Relaxed structures: MnPt5P

In MnPt5P, one Pt atom in 20 (11-fold site) was replaced by Co, Ag or Au. All runs used one cell of 28 atoms, in which the atoms and the lattice relaxed.

MnPt5P (P4/mmm), spin-polarized, relaxed in r2SCAN:
{"group": "P4/mmm", "cell": {"a": 3.909, "c": 6.935}, "sites": [["Mn", "1a", 0, 0, 0], ["P", "1d", 0.5, 0.5, 0.5], ["Pt", "1c", 0.5, 0.5, 0], ["Pt", "4i", 0, 0.5, 0.2907]]}

MnPt5P (P4/mmm), spin-polarized, relaxed in PBEsol:
{"group": "P4/mmm", "cell": {"a": 3.891, "c": 6.854}, "sites": [["Mn", "1a", 0, 0, 0], ["P", "1d", 0.5, 0.5, 0.5], ["Pt", "1c", 0.5, 0.5, 0], ["Pt", "4i", 0, 0.5, 0.2891]]}

Co substituting for Pt (11-fold site) in MnPt5P (P4/mmm), 1 in 20, spin-polarized, relaxed in r2SCAN:
28
Lattice="0 7.8514 0 -7.7785 0 0 3.8892 3.9257 6.8861" pbc="T T T"
Mn -3.889 0.009 0.01
Pt -5.901 1.963 0.03
Pt -1.877 1.963 0.03
Mn -3.889 3.917 0.01
Mn 0 3.934 0.004
Mn 0 7.843 0.004
Pt -3.889 1.963 1.982
Co 0 1.963 2.005
Pt -5.874 3.891 2.007
Pt -1.905 3.891 2.007
Pt -3.889 5.889 2.015
Pt 0 5.889 2
Pt -5.874 7.886 2.007
Pt -1.905 7.886 2.007
P -1.919 1.963 3.412
P 1.919 1.963 3.412
P -1.936 5.889 3.444
P 1.936 5.889 3.444
Pt 0 9.814 4.839
Pt -1.944 3.93 4.889
Pt 1.944 3.93 4.889
Pt -3.889 5.889 4.867
Pt 0 5.889 4.908
Pt -1.944 7.847 4.889
Pt 1.944 7.847 4.889
Pt -3.889 9.814 4.866
Pt -1.933 9.814 6.885
Pt 1.934 9.814 6.885

Co substituting for Pt (11-fold site) in MnPt5P (P4/mmm), 1 in 20, spin-polarized, relaxed in PBEsol:
28
Lattice="0 7.8033 0 -7.6959 0 0 3.848 3.9017 6.823" pbc="T T T"
Mn -3.848 0.006 0.009
Mn 0 0.013 0.018
Pt -5.835 1.951 0.029
Pt -1.861 1.951 0.029
Mn -3.848 3.896 0.009
Mn 0 3.889 0.018
Pt -3.848 1.951 1.96
Co 0 1.951 2.036
Pt -5.819 3.877 1.971
Pt -1.877 3.877 1.971
Pt -3.848 5.853 1.971
Pt 0 5.853 1.977
Pt -5.819 7.828 1.971
Pt -1.877 7.828 1.971
P -1.848 1.951 3.354
P 1.848 1.951 3.354
P -1.917 5.853 3.412
P 1.917 5.853 3.412
Pt -3.848 5.853 4.837
Pt -3.848 9.754 4.806
Pt 0 9.754 4.831
Pt -1.931 3.905 4.853
Pt 1.931 3.905 4.853
Pt 0 5.853 4.883
Pt -1.931 7.8 4.853
Pt 1.931 7.8 4.853
Pt -1.928 9.754 6.818
Pt 1.928 9.754 6.818

Ag substituting for Pt (11-fold site) in MnPt5P (P4/mmm), 1 in 20, spin-polarized, relaxed in r2SCAN:
28
Lattice="0 7.7866 0 -7.9017 0 0 3.9509 3.8933 6.9345" pbc="T T T"
Mn -3.951 3.895 0
Pt -5.905 5.84 0.011
Pt -1.997 5.84 0.011
Mn -3.951 7.785 0
Pt -3.951 1.947 1.997
Ag 0 1.947 1.961
Pt -5.92 3.871 2.027
Pt -1.982 3.871 2.027
Pt -3.951 5.84 2.042
Pt 0 5.84 1.999
Pt -5.92 7.809 2.027
Pt -1.982 7.809 2.027
P -1.969 5.84 3.462
P 1.969 5.84 3.462
P -5.841 9.733 3.515
P -2.06 9.733 3.515
Pt -1.967 3.898 4.921
Pt 1.967 3.898 4.921
Pt -3.951 5.84 4.923
Pt 0 5.84 4.896
Pt -1.967 7.781 4.921
Pt 1.967 7.781 4.921
Pt 0 9.733 4.877
Pt -3.951 9.733 4.955
Pt -1.968 5.84 6.927
Pt 1.968 5.84 6.927
Mn -3.951 7.812 6.908
Mn -3.951 11.654 6.908

Ag substituting for Pt (11-fold site) in MnPt5P (P4/mmm), 1 in 20, spin-polarized, relaxed in PBEsol:
28
Lattice="0 7.757 0 -7.8529 0 0 3.9265 3.8785 6.8493" pbc="T T T"
Mn -3.926 0 -0.001
Mn -3.926 3.879 -0.001
Pt -5.867 5.818 0.011
Pt -1.986 5.818 0.011
Ag 0 1.939 1.94
Pt -3.926 1.939 1.959
Pt -5.885 3.859 1.989
Pt -1.968 3.859 1.989
Pt -3.926 5.818 2.003
Pt 0 5.818 1.964
Pt -5.885 7.777 1.989
Pt -1.968 7.777 1.989
P -1.958 5.818 3.418
P 1.958 5.818 3.418
P -5.815 9.696 3.465
P -2.038 9.696 3.465
Pt 0 9.696 4.836
Pt -1.956 3.882 4.871
Pt 1.956 3.882 4.871
Pt -3.926 5.818 4.871
Pt 0 5.818 4.851
Pt -1.956 7.753 4.871
Pt 1.956 7.753 4.871
Pt -3.926 9.696 4.907
Pt -1.958 5.818 6.841
Pt 1.958 5.818 6.841
Mn -3.926 7.781 6.826
Mn -3.926 11.612 6.826

Au substituting for Pt (11-fold site) in MnPt5P (P4/mmm), 1 in 20, spin-polarized, relaxed in r2SCAN:
28
Lattice="0 7.7974 0 -7.8837 0 0 3.9419 3.8987 6.9454" pbc="T T T"
Mn -3.942 3.903 0
Pt -5.896 5.848 0.01
Pt -1.988 5.848 0.01
Mn -3.942 7.793 0
Au 0 1.949 1.943
Pt -3.942 1.949 2.014
Pt -5.905 3.888 2.031
Pt -1.979 3.888 2.031
Pt -3.942 5.848 2.039
Pt 0 5.848 2.013
Pt -5.905 7.808 2.031
Pt -1.979 7.808 2.031
P -1.967 5.848 3.473
P 1.967 5.848 3.473
P -5.842 9.747 3.52
P -2.042 9.747 3.52
Pt -1.963 3.901 4.927
Pt 1.963 3.901 4.927
Pt -3.942 5.848 4.927
Pt 0 5.848 4.909
Pt -1.963 7.795 4.927
Pt 1.963 7.795 4.927
Pt 0 9.747 4.895
Pt -3.942 9.747 4.958
Pt -1.951 5.848 6.933
Pt 1.951 5.848 6.933
Mn -3.942 7.824 6.918
Mn -3.942 11.669 6.918

Au substituting for Pt (11-fold site) in MnPt5P (P4/mmm), 1 in 20, spin-polarized, relaxed in PBEsol:
28
Lattice="0 7.7659 0 -7.8415 0 0 3.9208 3.8829 6.8596" pbc="T T T"
Pt -5.862 5.824 0.009
Pt -1.979 5.824 0.009
Au 0 1.941 1.922
Pt -3.921 1.941 1.974
Pt -5.873 3.874 1.992
Pt -1.968 3.874 1.992
Pt -3.921 5.824 2
Pt 0 5.824 1.974
Pt -5.873 7.775 1.992
Pt -1.968 7.775 1.992
P -1.957 5.824 3.429
P 1.957 5.824 3.429
P -5.816 9.707 3.471
P -2.025 9.707 3.471
Pt -1.954 3.884 4.878
Pt 1.954 3.884 4.878
Pt -3.921 5.824 4.879
Pt 0 5.824 4.861
Pt -1.954 7.765 4.878
Pt 1.954 7.765 4.878
Pt -3.921 9.707 4.912
Pt 0 9.707 4.853
Pt -1.942 5.824 6.847
Pt 1.942 5.824 6.847
Mn -3.921 7.791 6.835
Mn -3.921 11.623 6.835
Mn 0 7.768 6.858
Mn 0 11.647 6.858
